Relaxed structures: Fddd BaAu2P4(001) on Fd-3m Si(100)

3 cells of BaAu2P4(001) on 6 of Si(100), with [110] along [001]; the film is strained by +3.8% and −2.0% in the plane and −0.6% along its normal. The learned potential PET-MAD placed the film on the substrate, for up to three pairs of terminations. DFT then relaxed up to 6 Å on each side of the interface, with the rest of the substrate held and the rest of the film rigid, and the same atoms of each slab alone.

The interface (30 Au, 15 Ba, 12 H, 60 P and 102 Si atoms), relaxed in r2SCAN+rVV10:
219
Lattice="3.8403 3.8403 0 -11.5209 11.5209 0 0 0 64" pbc="T T F"
H -1.918 5.5 6.664
H 1.923 5.5 6.664
H -5.758 9.34 6.664
H -1.918 9.34 6.664
H -9.598 13.18 6.664
H -5.758 13.18 6.664
H -1.926 3.691 7.814
H 1.915 3.691 7.814
H -5.766 7.531 7.814
H -1.926 7.531 7.814
H -9.606 11.371 7.814
H -5.766 11.371 7.814
Si -1.92 2.223 8.038
Si 1.92 2.223 8.038
Si -5.761 6.063 8.038
Si -1.92 6.063 8.038
Si -9.601 9.904 8.038
Si -5.761 9.904 8.038
Si -0.001 1.895 9.329
Si -3.842 5.736 9.329
Si -0.001 5.736 9.329
Si -7.682 9.576 9.329
Si -3.842 9.576 9.329
Si -7.682 13.416 9.329
Si 0 3.818 10.686
Si -3.84 7.658 10.686
Si 0 7.658 10.686
Si -7.68 11.498 10.686
Si -3.84 11.498 10.686
Si -7.68 15.339 10.686
Si -1.92 3.842 12.042
Si 1.92 3.842 12.042
Si -5.761 7.683 12.042
Si -1.92 7.683 12.042
Si -9.601 11.523 12.042
Si -5.761 11.523 12.042
Si -1.92 1.92 13.396
Si 1.92 1.92 13.396
Si -5.76 5.76 13.396
Si -1.92 5.76 13.396
Si -9.601 9.601 13.396
Si -5.76 9.601 13.396
Si 0 1.92 14.754
Si -3.84 5.76 14.754
Si 0 5.76 14.754
Si -7.681 9.601 14.754
Si -3.84 9.601 14.754
Si -7.681 13.441 14.754
Si 0 0 16.112
Si -3.84 3.84 16.112
Si 0 3.84 16.112
Si -7.681 7.681 16.112
Si -3.84 7.681 16.112
Si -7.681 11.521 16.112
Si -1.92 3.84 17.47
Si 1.92 3.84 17.47
Si -5.76 7.681 17.47
Si -1.92 7.681 17.47
Si -9.601 11.521 17.47
Si -5.76 11.521 17.47
Si -1.92 1.92 18.827
Si 1.92 1.92 18.827
Si -5.76 5.76 18.827
Si -1.92 5.76 18.827
Si -9.601 9.601 18.827
Si -5.76 9.601 18.827
Si 0 1.92 20.185
Si -3.84 5.76 20.185
Si 0 5.76 20.185
Si -7.681 9.601 20.185
Si -3.84 9.601 20.185
Si -7.681 13.441 20.185
Si 0 0 21.543
Si -3.84 3.84 21.543
Si 0 3.84 21.543
Si -7.681 7.681 21.543
Si -3.84 7.681 21.543
Si -7.681 11.521 21.543
Si -1.92 3.84 22.901
Si 1.92 3.84 22.901
Si -5.76 7.681 22.901
Si -1.92 7.681 22.901
Si -9.601 11.521 22.901
Si -5.76 11.521 22.901
Si -1.92 1.92 24.258
Si 1.92 1.92 24.258
Si -5.76 5.76 24.258
Si -1.92 5.76 24.258
Si -9.601 9.601 24.258
Si -5.76 9.601 24.258
Si 0 5.759 25.554
Si -3.844 9.609 25.574
Si -7.677 13.432 25.576
Si 0.003 1.922 25.663
Si -3.843 5.759 25.662
Si -7.681 9.6 25.679
Si 0.056 3.923 26.966
Si -0.054 7.598 26.963
Si -3.796 7.752 26.971
Si -3.905 11.45 27.006
Si -7.62 11.591 27.008
Si -7.728 15.29 26.974
Si -1.92 3.842 28.198
Si -5.76 7.667 28.231
Si -9.604 11.533 28.235
Si -1.925 7.658 28.448
Si 1.924 3.864 28.459
Si -5.762 11.519 28.538
Si 1.221 1.847 29.537
Si -1.201 2.045 29.538
Si -2.64 5.643 29.532
Si -5.064 5.83 29.529
Si -6.482 9.448 29.594
Si -8.884 9.749 29.595
P -1.691 2.778 31.626
P -2.137 4.931 31.621
P -5.688 6.396 31.644
P -6.201 8.591 31.728
Au -4.002 9.389 31.698
P -9.177 10.591 31.733
P -9.699 12.788 31.659
Au -7.537 13.629 31.699
Au 0.005 5.775 31.751
Ba -5.832 11.472 33.623
Ba -0.59 0.855 33.788
Ba -3.345 6.768 33.811
P -0.613 4.799 35.398
P 0.484 6.702 35.398
P -5.97 8.016 35.426
P -3.105 9.906 35.428
P -9.52 11.16 35.428
P -8.545 13.111 35.428
Au 1.118 3.149 35.643
Au -7.751 9.582 35.631
Au -1.249 8.35 35.65
Au -0.709 1.27 37.225
Au -3.269 6.39 37.225
Au -5.829 11.511 37.225
P -2.477 2.856 37.44
P -1.496 4.805 37.44
P -5.037 7.976 37.44
P -4.056 9.926 37.44
P -10.457 11.206 37.44
P -7.597 13.097 37.44
Ba 1.206 3.197 39.163
Ba -1.354 8.318 39.163
Ba -7.755 9.598 39.163
P -1.753 2.765 40.849
P -2.232 4.909 40.842
P -4.314 7.885 40.849
P -4.792 10.029 40.842
P -11.192 11.309 40.842
P -6.874 13.006 40.849
Au -0.072 5.754 40.98
Au -6.472 7.034 40.98
Au -9.032 12.154 40.98
Au 1.209 3.196 42.754
Au -1.352 8.317 42.754
Au -7.752 9.597 42.754
P -0.952 2.351 42.884
P 3.37 4.044 42.88
P -3.031 5.324 42.88
P -3.512 7.472 42.884
P -5.591 10.444 42.88
P -6.072 12.592 42.884
Ba -0.073 5.759 44.572
Ba -6.473 7.039 44.572
Ba -9.034 12.159 44.572
P -0.22 2.248 46.299
P 2.643 4.139 46.295
P -3.757 5.419 46.295
P -2.78 7.368 46.299
P -6.317 10.539 46.295
P -5.34 12.489 46.299
Au -1.989 3.834 46.506
Au -4.549 8.954 46.506
Au -7.109 14.074 46.506
Au -0.069 5.75 48.087
Au -6.469 7.03 48.087
Au -9.029 12.151 48.087
P 0.724 2.216 48.302
P 1.704 4.165 48.302
P -4.696 5.445 48.302
P -1.837 7.336 48.302
P -8.237 8.616 48.302
P -7.257 10.566 48.302
Ba -1.994 3.837 50.025
Ba -4.554 8.958 50.025
Ba -7.115 14.078 50.025
P 1.447 2.125 51.711
P 0.969 4.269 51.704
P -5.432 5.549 51.704
P -1.113 7.245 51.711
P -7.514 8.525 51.711
P -7.992 10.669 51.704
Au -0.712 1.273 51.842
Au -3.272 6.394 51.842
Au -5.832 11.514 51.842
Au -1.993 3.857 53.615
Au -4.553 8.977 53.615
Au -7.113 14.098 53.615
P 0.185 4.668 53.735
P -2.375 9.789 53.735
P -8.776 11.069 53.735
P -0.304 6.827 53.751
P -6.705 8.107 53.751
P -9.265 13.227 53.751
Ba -0.741 1.303 55.451
Ba -3.301 6.423 55.451
Ba -5.861 11.543 55.451
P 0.157 6.791 56.791
P -6.243 8.071 56.791
P -8.804 13.191 56.791
Au 1.079 3.325 57.234
Au -1.482 8.445 57.234
Au -7.882 9.725 57.234
P -0.595 4.966 57.364
P -3.155 10.087 57.364
P -9.555 11.367 57.364

The strained slab of Fddd BaAu2P4(001) alone (30 Au, 15 Ba and 60 P atoms), relaxed in r2SCAN+rVV10:
105
Lattice="3.8403 3.8403 0 -11.5209 11.5209 0 0 0 40.32" pbc="T T F"
P 0.15 5.154 7.132
P -5.94 6.275 7.323
Au -1.92 4.156 7.503
P -9.794 13.046 7.677
Au -4.175 9.137 7.754
P -0.144 6.981 8.055
Au -7.699 13.962 8.081
P -6.225 8.089 8.311
P -9.512 11.177 8.644
Ba -1.047 1.519 9.205
Ba -3.288 6.38 9.313
Ba -5.803 11.541 9.265
P -6.021 7.985 11.043
P -3.214 9.897 11.039
P -0.602 4.776 11.05
P 0.358 6.747 11.074
P -9.425 11.227 11.053
P -8.467 13.2 11.06
Au 1.212 3.205 11.241
Au -1.414 8.334 11.275
Au -7.723 9.609 11.301
Au -0.711 1.279 12.857
Au -3.272 6.4 12.857
Au -5.832 11.52 12.857
P -2.479 2.865 13.072
P -1.499 4.815 13.072
P -5.04 7.986 13.072
P -4.059 9.935 13.072
P -10.46 11.215 13.072
P -7.6 13.106 13.072
Ba 1.203 3.207 14.795
Ba -1.357 8.327 14.795
Ba -7.758 9.607 14.795
P -1.756 2.774 16.481
P -2.234 4.918 16.474
P -4.316 7.895 16.481
P -4.795 10.039 16.474
P -11.195 11.319 16.474
P -6.877 13.015 16.481
Au -0.075 5.763 16.612
Au -6.475 7.043 16.612
Au -9.035 12.164 16.612
Au 1.206 3.206 18.386
Au -1.354 8.326 18.386
Au -7.755 9.606 18.386
P -0.955 2.361 18.516
P 3.367 4.053 18.512
P -3.033 5.333 18.512
P -3.515 7.481 18.516
P -5.594 10.454 18.512
P -6.075 12.601 18.516
Ba -0.076 5.768 20.204
Ba -6.476 7.048 20.204
Ba -9.036 12.169 20.204
P -0.223 2.257 21.931
P 2.64 4.148 21.927
P -3.76 5.428 21.927
P -2.783 7.378 21.931
P -6.32 10.549 21.927
P -5.343 12.498 21.931
Au -1.992 3.843 22.138
Au -4.552 8.963 22.138
Au -7.112 14.084 22.138
Au -0.071 5.76 23.719
Au -6.472 7.04 23.719
Au -9.032 12.16 23.719
P 0.721 2.225 23.934
P 1.701 4.175 23.934
P -4.699 5.455 23.934
P -1.839 7.346 23.934
P -8.24 8.626 23.934
P -7.259 10.575 23.934
Ba -1.997 3.847 25.657
Ba -4.557 8.967 25.657
Ba -7.117 14.087 25.657
P 1.444 2.134 27.343
P 0.966 4.278 27.336
P -5.435 5.558 27.336
P -1.116 7.255 27.343
P -7.517 8.535 27.343
P -7.995 10.679 27.336
Au -0.715 1.283 27.474
Au -3.275 6.403 27.474
Au -5.835 11.524 27.474
Au -1.996 3.866 29.247
Au -4.556 8.987 29.247
Au -7.116 14.107 29.247
P 0.182 4.678 29.367
P -0.307 6.836 29.383
P -6.707 8.116 29.383
P -2.378 9.798 29.367
P -8.779 11.078 29.367
P -9.268 13.237 29.383
Ba -0.743 1.312 31.083
Ba -3.304 6.432 31.083
Ba -5.864 11.553 31.083
P 0.154 6.8 32.423
P -6.246 8.08 32.423
P -8.806 13.2 32.423
Au 1.076 3.334 32.866
Au -1.484 8.455 32.866
Au -7.885 9.735 32.866
P -0.597 4.976 32.996
P -3.158 10.096 32.996
P -9.558 11.376 32.996
